Relaxed point defects in Hf5Si3 (P63/mcm)

Each is one defect in a periodic cell, named by the atoms that it adds and removes. Nearby atoms may have rearranged, and its site needn't be the most stable one. Unless it was free, the lattice is the bulk crystal's, which may come from another functional.

One interstitial O atom (Hf10OSi6), relaxed in r2SCAN with the lattice free:
17
Lattice="0 0 -5.4561 -3.9179 -6.786 0 -3.9179 6.786 0" pbc="T T T"
Si -2.452 -4.104 -4.139
Hf -1.05 -1.675 -4.109
Hf -5.986 -0.001 -4.109
Si -3.182 -0.001 -4.139
Hf -1.05 1.674 -4.109
Si -2.452 4.102 -4.139
Hf -4.001 -2.263 -2.751
O -0.083 -0.001 -2.751
Hf -4.001 2.261 -2.751
Hf -3.035 -5.112 -1.393
Si -1.633 -2.684 -1.362
Si -4.821 -0.001 -1.362
Hf -2.017 -0.001 -1.393
Si -1.633 2.682 -1.362
Hf -3.035 5.111 -1.393
Hf -4.001 -2.263 -0.023
Hf -4.001 2.261 -0.023
